Relaxed structures: VSbO5

In VSbO5, every Sb atom was replaced by Ta or Bi. Each began in the structure of VSbO5, and the atoms and the lattice relaxed within its symmetry.

VSbO5 (C2/c), relaxed in LDA+U (VASP):
{"group": "C2/c", "cell": {"a": 6.959, "b": 8.667, "c": 7.151, "beta": 113.15}, "sites": [["O", "4e", 0, 0.0833, 0.25], ["O", "8f", 0.0883, 0.2107, 0.615], ["O", "8f", 0.2011, 0.4433, 0.9149], ["Sb", "4a", 0, 0, 0], ["V", "4e", 0, 0.3334, 0.75]]}

VSbO5 (C2/c), relaxed in HISS (our DFT code):
{"group": "C2/c", "cell": {"a": 7.195, "b": 8.464, "c": 7.204, "beta": 114.88}, "sites": [["O", "4e", 0, 0.0705, 0.25], ["O", "8f", 0.0569, 0.2209, 0.599], ["O", "8f", 0.2041, 0.4565, 0.8918], ["Sb", "4a", 0, 0, 0], ["V", "4e", 0, 0.3435, 0.75]]}

VTaO5 (C2/c), relaxed in HSE06 (our DFT code):
{"group": "C2/c", "cell": {"a": 7.625, "b": 8.157, "c": 7.489, "beta": 117.43}, "sites": [["O", "4e", 0, 0.0556, 0.25], ["O", "8f", 0.0192, 0.2359, 0.5811], ["O", "8f", 0.2062, 0.4795, 0.8653], ["Ta", "4a", 0, 0, 0], ["V", "4e", 0, 0.3629, 0.75]]}

VTaO5 (C2/c), relaxed in PBEsol (our DFT code):
{"group": "C2/c", "cell": {"a": 7.696, "b": 8.07, "c": 7.514, "beta": 117.85}, "sites": [["O", "4e", 0, 0.0562, 0.25], ["O", "8f", 0.0127, 0.2385, 0.5773], ["O", "8f", 0.2074, 0.4866, 0.8617], ["Ta", "4a", 0, 0, 0], ["V", "4e", 0, 0.3683, 0.75]]}

VTaO5 (C2/c), relaxed in r2SCAN (our DFT code):
{"group": "C2/c", "cell": {"a": 7.788, "b": 7.819, "c": 7.511, "beta": 118.77}, "sites": [["O", "4e", 0, 0.0577, 0.25], ["O", "8f", 0.0025, 0.247, 0.9312], ["O", "8f", 0.2075, 0.4986, 0.3527], ["Ta", "4a", 0, 0, 0], ["V", "4e", 0, 0.3802, 0.75]]}

VTaO5 (C2/c), relaxed in HISS (our DFT code):
{"group": "C2/c", "cell": {"a": 7.595, "b": 8.112, "c": 7.458, "beta": 117.46}, "sites": [["O", "4e", 0, 0.0558, 0.25], ["O", "8f", 0.0186, 0.2365, 0.5811], ["O", "8f", 0.2059, 0.4796, 0.8649], ["Ta", "4a", 0, 0, 0], ["V", "4e", 0, 0.3633, 0.75]]}

VBiO5 (C2/c), relaxed in PBEsol (our DFT code):
{"group": "C2/c", "cell": {"a": 7.29, "b": 8.951, "c": 7.499, "beta": 114.77}, "sites": [["Bi", "4a", 0, 0, 0], ["O", "4e", 0, 0.0949, 0.25], ["O", "8f", 0.0889, 0.2167, 0.6237], ["O", "8f", 0.1924, 0.4406, 0.9101], ["V", "4e", 0, 0.3319, 0.75]]}

VBiO5 (C2/c), relaxed in LDA+U (VASP):
{"group": "C2/c", "cell": {"a": 7.111, "b": 8.919, "c": 7.397, "beta": 113.84}, "sites": [["Bi", "4a", 0, 0, 0], ["O", "4e", 0, 0.0974, 0.25], ["O", "8f", 0.1009, 0.2129, 0.6294], ["O", "8f", 0.1917, 0.437, 0.92], ["V", "4e", 0, 0.3299, 0.75]]}

VBiO5 (C2/c), relaxed in HISS (our DFT code):
{"group": "C2/c", "cell": {"a": 7.34, "b": 8.741, "c": 7.448, "beta": 115.09}, "sites": [["Bi", "4a", 0, 0, 0], ["O", "4e", 0, 0.0828, 0.25], ["O", "8f", 0.0684, 0.2219, 0.6118], ["O", "8f", 0.1967, 0.4491, 0.8966], ["V", "4e", 0, 0.3395, 0.75]]}

VBiO5 (C2/c), held on the lattice of VSbO5, relaxed in HSE06 (our DFT code):
{"group": "C2/c", "cell": {"a": 7.218, "b": 8.532, "c": 7.233, "beta": 114.79}, "sites": [["Bi", "4a", 0, 0, 0], ["O", "4e", 0, 0.1016, 0.25], ["O", "8f", 0.0935, 0.2223, 0.626], ["O", "8f", 0.1931, 0.4511, 0.9195], ["V", "4e", 0, 0.3421, 0.75]]}

VBiO5 (C2/c), held on the lattice of VSbO5, relaxed in PBEsol (our DFT code):
{"group": "C2/c", "cell": {"a": 7.14, "b": 8.656, "c": 7.227, "beta": 114.2}, "sites": [["Bi", "4a", 0, 0, 0], ["O", "4e", 0, 0.1084, 0.25], ["O", "8f", 0.106, 0.2186, 0.6332], ["O", "8f", 0.1897, 0.4457, 0.9276], ["V", "4e", 0, 0.3375, 0.75]]}

VBiO5 (C2/c), held on the lattice of VSbO5, relaxed in r2SCAN (our DFT code):
{"group": "C2/c", "cell": {"a": 7.098, "b": 8.627, "c": 7.206, "beta": 113.95}, "sites": [["Bi", "4a", 0, 0, 0], ["O", "4e", 0, 0.1068, 0.25], ["O", "8f", 0.1072, 0.2181, 0.634], ["O", "8f", 0.1898, 0.4457, 0.9289], ["V", "4e", 0, 0.3379, 0.75]]}

VBiO5 (C2/c), held on the lattice of VSbO5, relaxed in HISS (our DFT code):
{"group": "C2/c", "cell": {"a": 7.216, "b": 8.444, "c": 7.208, "beta": 115.01}, "sites": [["Bi", "4a", 0, 0, 0], ["O", "4e", 0, 0.0969, 0.25], ["O", "8f", 0.0881, 0.2235, 0.6229], ["O", "8f", 0.195, 0.4532, 0.9161], ["V", "4e", 0, 0.3443, 0.75]]}
